Relaxed structures: PtGe on CdSe(0001)

The contact is strained to fit the semiconductor's face, in one or more orientations, and the learned potential PET-MAD chose the terminations. DFT then relaxed each cell, with the semiconductor's middle held.

A periodic cell with two interfaces (Cd40Ge39Pt40Se40), relaxed in r2SCAN:
159
Lattice="0 7.5277 0 -10.8653 -3.7639 0 -3.3771 -2.4973 44.941" pbc="T T T"
Se -10.865 -1.255 1.332
Se -6.519 -1.255 1.332
Se -8.692 2.509 1.332
Se -4.346 2.509 1.332
Se -2.173 6.273 1.332
Cd -10.865 -3.764 2.212
Cd -8.692 0 2.212
Cd -4.346 0 2.212
Cd -6.519 3.764 2.212
Cd -2.173 3.764 2.212
Se -10.865 -3.764 4.877
Se -8.692 0 4.877
Se -4.346 0 4.877
Se -6.519 3.764 4.877
Se -2.173 3.764 4.877
Cd -10.865 -1.255 5.757
Cd -6.519 -1.255 5.757
Cd -8.692 2.509 5.757
Cd -4.346 2.509 5.757
Cd -2.173 6.273 5.757
Se -6.517 -1.277 8.407
Se -10.862 -1.231 8.431
Se -8.726 2.49 8.413
Se -4.354 2.542 8.436
Se -2.184 6.204 8.376
Cd -10.916 -3.762 9.226
Cd -4.33 -0.001 9.181
Cd -8.662 -0.013 9.305
Cd -6.572 3.744 9.297
Cd -2.187 3.738 9.398
Se -11.155 -3.785 11.824
Se -4.025 -0.013 11.791
Se -8.425 -0.012 12.012
Se -1.565 3.728 12.023
Se -6.686 3.751 11.972
Cd -10.311 -1.68 13.027
Cd -10.326 1.631 13.027
Cd -5.18 -1.922 13.088
Cd -5.184 1.892 13.087
Cd -2.189 -0.021 13.931
Ge -2.417 3.748 14.316
Ge -7.794 -0.023 14.528
Ge -7.674 3.746 14.502
Pt -9.11 -1.971 15.534
Pt -11.811 -1.733 15.5
Pt -11.812 1.691 15.504
Pt -9.108 1.922 15.524
Pt -3.682 1.915 15.451
Pt -3.679 5.578 15.455
Pt -6.39 -1.856 15.581
Pt -6.392 1.823 15.582
Ge -10.663 -3.789 16.481
Ge -10.325 -0.022 16.606
Ge -4.863 -0.018 16.557
Ge -5.106 3.748 16.605
Ge -2.347 1.858 17.62
Ge -2.346 5.64 17.624
Ge -7.776 -1.904 17.715
Ge -7.766 1.877 17.712
Pt -11.843 -3.76 18.749
Pt -11.83 -0.008 18.739
Pt -6.376 -0.016 18.724
Pt -9.134 3.74 18.76
Pt -3.683 3.73 18.759
Pt -9.104 -0.006 18.874
Pt -3.673 -0.027 18.853
Pt -6.409 3.758 18.89
Ge -10.499 -1.902 19.93
Ge -5.033 -1.896 19.942
Ge -10.52 1.879 19.933
Ge -5.05 1.856 19.942
Ge -7.7 -0.014 21.008
Ge -2.277 -0.013 21.007
Ge -7.815 3.747 21.014
Ge -2.318 3.749 20.97
Pt -11.828 -1.891 22.149
Pt -9.117 -1.883 22.134
Pt -6.394 -1.917 22.144
Pt -3.681 -1.89 22.129
Pt -3.674 1.85 22.133
Pt -11.833 1.873 22.15
Pt -9.118 1.865 22.134
Pt -6.388 1.871 22.155
Ge -10.508 -3.777 23.317
Ge -10.47 -0.01 23.281
Ge -5.032 -0.022 23.276
Ge -4.982 3.745 23.306
Ge -7.771 -1.903 24.315
Ge -7.767 1.869 24.317
Ge -2.329 1.865 24.342
Ge -2.322 5.633 24.34
Pt -9.111 -3.77 25.489
Pt -11.823 -0.011 25.496
Pt -9.106 -0.005 25.474
Pt -6.405 -0.03 25.46
Pt -3.688 -0.023 25.507
Pt -6.402 3.735 25.465
Pt -3.675 3.748 25.541
Pt -11.842 -3.775 25.57
Ge -10.445 -1.899 26.568
Ge -5.078 -1.918 26.573
Ge -10.437 1.879 26.573
Ge -5.071 1.873 26.567
Ge -7.737 -0.025 27.646
Ge -12.922 -0.02 27.764
Ge -2.598 -0.017 27.781
Ge -7.753 3.748 27.791
Pt -11.824 -2.162 28.722
Pt -9.134 -1.772 28.738
Pt -6.38 1.754 28.739
Pt -11.82 2.12 28.722
Pt -3.684 2.12 28.716
Pt -3.681 5.373 28.724
Pt -6.381 -1.805 28.753
Pt -9.123 1.736 28.753
Ge -10.816 -0.017 29.679
Ge -4.714 -0.018 29.693
Ge -10.171 -3.784 29.752
Ge -5.31 3.738 29.768
Se -7.735 0.097 31.914
Se -11.944 0.062 32.051
Se -3.519 0.068 32.056
Se -9.952 -3.763 32.231
Se -5.524 3.768 32.24
Cd -12.173 -2.434 32.904
Cd -7.74 -2.308 32.884
Cd -3.296 5.101 32.897
Cd -9.763 1.188 33.117
Cd -5.702 1.184 33.118
Se -12.091 -2.488 35.594
Se -7.728 -2.488 35.582
Se -3.364 5.038 35.588
Se -9.903 1.283 35.74
Se -5.554 1.282 35.742
Cd -9.903 -3.7 36.515
Cd -12.096 0.001 36.522
Cd -7.729 -0.012 36.532
Cd -3.361 -0.001 36.521
Cd -5.552 3.827 36.514
Se -9.896 -3.752 39.184
Se -12.069 0.012 39.184
Se -7.723 0.012 39.184
Se -3.377 0.012 39.184
Se -5.55 3.776 39.184
Cd -12.069 -2.497 40.064
Cd -7.723 -2.497 40.064
Cd -9.896 1.267 40.064
Cd -5.55 1.267 40.064
Cd -3.377 5.03 40.064
Se -12.069 -2.497 42.729
Se -7.723 -2.497 42.729
Se -9.896 1.267 42.729
Se -5.55 1.267 42.729
Se -3.377 5.03 42.729
Cd -9.896 -3.752 43.609
Cd -12.069 0.012 43.609
Cd -7.723 0.012 43.609
Cd -3.377 0.012 43.609
Cd -5.55 3.776 43.609

A periodic cell with two interfaces (Cd21Ge20Pt23Se25), relaxed in r2SCAN:
89
Lattice="0 7.5277 0 -6.5192 -3.7639 0 -0.9416 1.9676 41.8525" pbc="T T T"
Se -6.519 -1.255 1.332
Se -4.346 2.509 1.332
Se -2.173 6.273 1.332
Cd -4.346 0 2.212
Cd -6.519 3.764 2.212
Cd -2.173 3.764 2.212
Se -4.346 0 4.877
Se -6.519 3.764 4.877
Se -2.173 3.764 4.877
Cd -6.519 -1.255 5.757
Cd -4.346 2.509 5.757
Cd -2.173 6.273 5.757
Se -6.512 -1.249 8.416
Se -4.387 2.561 8.413
Se -2.209 6.253 8.414
Cd -4.346 0.024 9.297
Cd -6.563 3.792 9.36
Cd -2.2 3.751 9.354
Se -4.356 1.186 11.842
Se -4.366 5.015 11.804
Se -1.214 3.16 11.873
Se -1.062 6.93 11.871
Pt -5.419 -0.638 13.239
Pt -5.427 3.148 13.246
Pt -2.232 1.242 13.269
Pt -2.257 5.003 13.285
Ge -6.535 -2.499 14.4
Ge -6.537 1.262 14.383
Ge -3.279 -0.613 14.533
Ge -3.283 3.141 14.539
Pt -5.568 -0.616 15.963
Pt -2.074 1.293 15.989
Pt -5.585 3.142 15.979
Pt -2.056 5.051 15.987
Ge -4.343 1.244 17.093
Ge -4.34 5.004 17.079
Ge -1.099 3.148 17.43
Ge -1.113 6.908 17.434
Pt -5.17 -0.673 18.687
Pt -2.355 1.273 18.692
Pt -5.186 3.099 18.693
Pt -2.369 5.03 18.688
Ge -6.512 -2.5 19.791
Ge -6.518 1.257 19.77
Ge -3.255 -0.614 20.296
Ge -3.253 3.149 20.315
Pt -5.761 -0.563 21.428
Pt -1.93 1.254 21.384
Pt -5.686 3.188 21.394
Pt -1.916 5.04 21.386
Ge -4.383 1.258 22.534
Ge -4.381 5.089 22.491
Ge -1.079 3.15 23.106
Ge -1.059 6.89 23.144
Pt -2.441 1.269 24.063
Pt -5.17 3.17 24.105
Pt -2.476 4.984 24.067
Pt -5.148 -0.622 24.265
Ge -6.534 5.131 25.415
Ge -6.16 1.291 25.508
Ge -3.242 6.749 25.826
Ge -3.178 3.199 25.966
Pt -2.101 1.141 26.738
Pt -1.706 5.033 26.696
Pt -5.495 3.403 26.785
Se -5.273 4.513 28.995
Se -0.906 4.53 29.019
Se -3.021 0.806 29.062
Cd -5.238 2.041 29.899
Cd -3.05 5.777 29.854
Cd -0.895 2.028 29.963
Se -3.116 5.767 32.528
Se -5.27 1.985 32.557
Se -0.907 2.011 32.607
Cd -3.096 0.737 33.44
Cd -5.258 4.493 33.446
Cd -0.945 4.532 33.444
Se -3.115 0.713 36.096
Se -5.288 4.477 36.096
Se -0.942 4.477 36.096
Cd -5.288 1.968 36.976
Cd -0.942 1.968 36.976
Cd -3.115 5.732 36.976
Se -5.288 1.968 39.64
Se -0.942 1.968 39.64
Se -3.115 5.732 39.64
Cd -3.115 0.713 40.52
Cd -5.288 4.477 40.52
Cd -0.942 4.477 40.52

A periodic cell with two interfaces (Cd48Ge32Pt35Se48), relaxed in r2SCAN:
163
Lattice="0 7.5277 0 -13.0384 0 0 -3.6444 1.7196 40.0447" pbc="T T T"
Se -13.038 2.509 1.332
Se -8.692 2.509 1.332
Se -4.346 2.509 1.332
Se -10.865 6.273 1.332
Se -6.519 6.273 1.332
Se -2.173 6.273 1.332
Cd -10.865 3.764 2.212
Cd -6.519 3.764 2.212
Cd -2.173 3.764 2.212
Cd -13.038 7.528 2.212
Cd -8.692 7.528 2.212
Cd -4.346 7.528 2.212
Se -10.865 3.764 4.877
Se -6.519 3.764 4.877
Se -2.173 3.764 4.877
Se -13.038 7.528 4.877
Se -8.692 7.528 4.877
Se -4.346 7.528 4.877
Cd -13.038 2.509 5.757
Cd -8.692 2.509 5.757
Cd -4.346 2.509 5.757
Cd -10.865 6.273 5.757
Cd -6.519 6.273 5.757
Cd -2.173 6.273 5.757
Se -13.024 2.503 8.424
Se -8.714 2.525 8.423
Se -4.347 2.526 8.398
Se -10.896 6.296 8.434
Se -6.559 6.294 8.411
Se -2.193 6.276 8.389
Cd -10.872 3.796 9.306
Cd -6.519 3.778 9.259
Cd -2.16 3.776 9.283
Cd -13.094 7.524 9.337
Cd -4.364 7.538 9.262
Cd -8.726 7.553 9.305
Se -6.578 3.714 11.908
Se -2.188 3.712 11.911
Se -4.292 7.465 11.889
Se -11.041 3.669 12.027
Se -8.629 7.424 11.996
Se -13.165 7.462 11.983
Cd -4.377 2.449 12.738
Cd -8.691 2.408 12.839
Cd -6.381 6.194 12.888
Cd -11.004 6.262 12.864
Cd -13.229 2.386 13.127
Cd -2.195 6.122 13.052
Pt -10.057 4.181 14.509
Pt -9.786 7.929 14.691
Ge -6.18 2.298 15.441
Pt -3.786 2.609 15.394
Pt -3.654 5.833 15.357
Ge -6.093 6.008 15.583
Ge -2.695 8.017 15.671
Pt -13.845 2.101 15.807
Ge -12.196 4.151 15.775
Pt -13.888 6.302 15.848
Ge -11.934 7.995 15.855
Ge -9.459 2.37 16.026
Ge -9.429 5.963 15.996
Ge -2.175 4.185 16.346
Pt -7.546 4.136 16.394
Pt -7.453 7.934 16.385
Pt -4.724 7.946 17.229
Pt -4.865 4.271 17.346
Pt -11.671 2.397 17.641
Pt -11.693 6.018 17.583
Ge -14.052 2.245 18.349
Pt -8.838 2.282 18.434
Ge -14.051 6.124 18.376
Pt -8.862 6.058 18.409
Ge -6.918 7.963 18.743
Ge -4.474 2.308 18.77
Ge -6.948 4.2 18.765
Ge -4.479 6.129 18.843
Ge -10.442 4.192 19.021
Pt -2.526 4.181 18.963
Ge -10.486 7.941 18.971
Pt -2.568 7.947 19.08
Pt -12.851 4.202 19.784
Pt -12.863 7.96 19.815
Pt -6.664 2.314 20.425
Pt -6.677 6.099 20.436
Ge -9.103 2.297 21.052
Pt -3.812 2.305 21.146
Ge -9.112 6.104 21.052
Pt -3.797 6.072 21.187
Ge -14.981 4.19 21.406
Ge -14.98 7.957 21.447
Ge -12.578 2.332 21.48
Ge -12.569 6.064 21.483
Pt -10.69 4.199 21.665
Ge -5.374 4.191 21.743
Pt -10.739 7.968 21.673
Ge -5.377 7.96 21.905
Pt -7.821 4.202 22.417
Pt -7.831 7.974 22.448
Pt -14.701 2.287 23.06
Pt -14.688 6.098 23.066
Pt -11.949 2.34 23.86
Pt -11.957 6.082 23.863
Ge -3.954 2.279 23.994
Ge -9.968 4.194 24.028
Ge -3.932 6.148 24.037
Ge -10.055 7.976 24.026
Ge -7.405 2.318 24.099
Ge -7.424 6.087 24.099
Pt -5.565 4.219 24.177
Pt -5.552 7.971 24.434
Ge -13.566 7.966 24.473
Ge -13.321 4.2 24.807
Pt -2.717 4.199 24.952
Pt -9.431 2.296 25.504
Pt -9.493 6.103 25.495
Se -8.167 4.28 27.042
Se -14.433 7.93 26.991
Se -5.733 7.98 27.02
Se -12.495 4.195 27.328
Se -3.59 4.204 27.335
Se -10.099 7.962 27.369
Cd -5.849 5.47 27.916
Cd -3.558 1.646 28.013
Cd -12.399 1.663 28.081
Cd -7.833 1.67 28.061
Cd -14.558 5.57 28.24
Cd -10.303 5.337 28.261
Se -5.833 5.49 30.631
Se -12.319 1.717 30.743
Se -7.932 1.741 30.721
Se -3.631 1.704 30.699
Se -14.536 5.515 30.866
Se -10.169 5.487 30.856
Cd -12.366 4.215 31.642
Cd -7.943 4.239 31.631
Cd -3.703 4.214 31.61
Cd -10.119 8.044 31.622
Cd -5.782 7.964 31.625
Cd -14.504 8.043 31.653
Se -12.337 4.229 34.288
Se -7.991 4.229 34.288
Se -3.644 4.229 34.288
Se -14.51 7.993 34.288
Se -10.164 7.993 34.288
Se -5.818 7.993 34.288
Cd -12.337 1.72 35.168
Cd -7.991 1.72 35.168
Cd -3.644 1.72 35.168
Cd -14.51 5.484 35.168
Cd -10.164 5.484 35.168
Cd -5.818 5.484 35.168
Se -12.337 1.72 37.833
Se -7.991 1.72 37.833
Se -3.644 1.72 37.833
Se -14.51 5.484 37.833
Se -10.164 5.484 37.833
Se -5.818 5.484 37.833
Cd -12.337 4.229 38.712
Cd -7.991 4.229 38.712
Cd -3.644 4.229 38.712
Cd -14.51 7.993 38.712
Cd -10.164 7.993 38.712
Cd -5.818 7.993 38.712

A periodic cell with two interfaces (Cd32Ge32Pt32Se32), relaxed in r2SCAN:
128
Lattice="0 7.5277 0 -8.6923 0 0 -1.543 1.1834 45.1027" pbc="T T T"
Se -8.692 2.509 1.332
Se -4.346 2.509 1.332
Se -6.519 6.273 1.332
Se -2.173 6.273 1.332
Cd -6.519 3.764 2.212
Cd -2.173 3.764 2.212
Cd -8.692 7.528 2.212
Cd -4.346 7.528 2.212
Se -6.519 3.764 4.877
Se -2.173 3.764 4.877
Se -8.692 7.528 4.877
Se -4.346 7.528 4.877
Cd -8.692 2.509 5.757
Cd -4.346 2.509 5.757
Cd -6.519 6.273 5.757
Cd -2.173 6.273 5.757
Se -4.377 2.443 8.437
Se -8.741 2.488 8.386
Se -6.468 6.278 8.432
Se -2.151 6.252 8.408
Cd -6.566 3.741 9.224
Cd -2.211 3.742 9.28
Cd -8.673 7.51 9.263
Cd -4.279 7.472 9.418
Se -6.766 3.716 11.866
Se -2.314 3.813 11.921
Se -8.62 7.612 11.932
Se -4.119 7.433 12.109
Cd -6.447 6.249 12.624
Cd -4.518 2.521 12.694
Cd -8.992 2.529 13.143
Cd -1.804 6.174 13.236
Ge -7.02 0.764 15.235
Ge -7.041 4.399 15.209
Pt -0.89 0.714 15.297
Pt -0.88 4.43 15.283
Pt -5.451 6.347 15.258
Pt -5.304 2.577 15.35
Ge -3.454 0.753 15.792
Ge -3.458 4.386 15.776
Ge -1.225 2.569 16.81
Ge -1.198 6.32 16.762
Ge -6.293 2.534 17.62
Ge -6.306 6.291 17.573
Pt -3.748 6.313 17.559
Pt -8.001 0.638 17.726
Pt -3.718 2.547 17.722
Pt -8.005 4.406 17.731
Pt -1.206 6.307 19.231
Pt -5.512 0.646 19.312
Ge -2.974 0.64 19.293
Pt -1.189 2.535 19.271
Pt -5.517 4.428 19.309
Ge -2.977 4.452 19.291
Ge -8.139 0.644 20.153
Ge -8.146 4.433 20.158
Ge -5.807 2.538 20.958
Ge -5.803 6.3 20.965
Ge -2.253 2.541 21.639
Ge -2.256 6.302 21.637
Pt -3.993 0.661 21.794
Pt -8.398 2.536 21.8
Pt -3.987 4.418 21.803
Pt -8.408 6.304 21.822
Pt -1.502 0.652 23.371
Pt -5.887 2.53 23.41
Pt -1.492 4.418 23.387
Pt -5.901 6.303 23.409
Ge -7.647 0.66 23.565
Ge -7.638 4.413 23.563
Ge -4.101 0.669 24.25
Ge -4.111 4.436 24.251
Ge -1.767 2.529 25.034
Ge -1.768 6.3 25.052
Ge -6.924 2.532 25.915
Pt -4.386 2.559 25.902
Pt -8.71 4.415 25.922
Ge -6.924 6.309 25.916
Pt -4.386 6.322 25.909
Pt -8.709 8.188 25.929
Pt -1.932 2.531 27.451
Pt -1.812 6.293 27.485
Pt -6.226 4.396 27.567
Ge -3.656 4.457 27.637
Ge -3.619 8.134 27.645
Pt -6.166 8.18 27.605
Ge -8.735 0.767 28.395
Ge -8.728 4.481 28.407
Ge -6.464 6.295 29.367
Ge -6.561 2.505 29.455
Ge -3.044 2.506 29.813
Pt -9.266 2.643 29.922
Pt -4.633 4.391 29.926
Ge -2.851 6.198 29.944
Pt -9.018 6.416 29.94
Pt -4.566 8.048 29.962
Se -8.391 7.285 32.235
Se -1.159 3.479 32.305
Se -5.75 3.801 32.279
Se -3.936 7.494 32.44
Cd -6.234 1.239 32.889
Cd -3.422 4.825 32.99
Cd -1.725 1.119 33.337
Cd -7.859 4.955 33.333
Se -5.964 1.199 35.648
Se -3.664 4.951 35.702
Se -1.608 1.169 35.944
Se -8.01 4.949 35.938
Cd -5.796 3.652 36.675
Cd -1.548 3.723 36.701
Cd -3.844 7.436 36.671
Cd -8.054 7.499 36.703
Se -5.889 3.693 39.346
Se -1.543 3.693 39.346
Se -8.062 7.456 39.346
Se -3.716 7.456 39.346
Cd -5.889 1.183 40.226
Cd -1.543 1.183 40.226
Cd -8.062 4.947 40.226
Cd -3.716 4.947 40.226
Se -5.889 1.183 42.891
Se -1.543 1.183 42.891
Se -8.062 4.947 42.891
Se -3.716 4.947 42.891
Cd -5.889 3.693 43.77
Cd -1.543 3.693 43.77
Cd -8.062 7.456 43.77
Cd -3.716 7.456 43.77
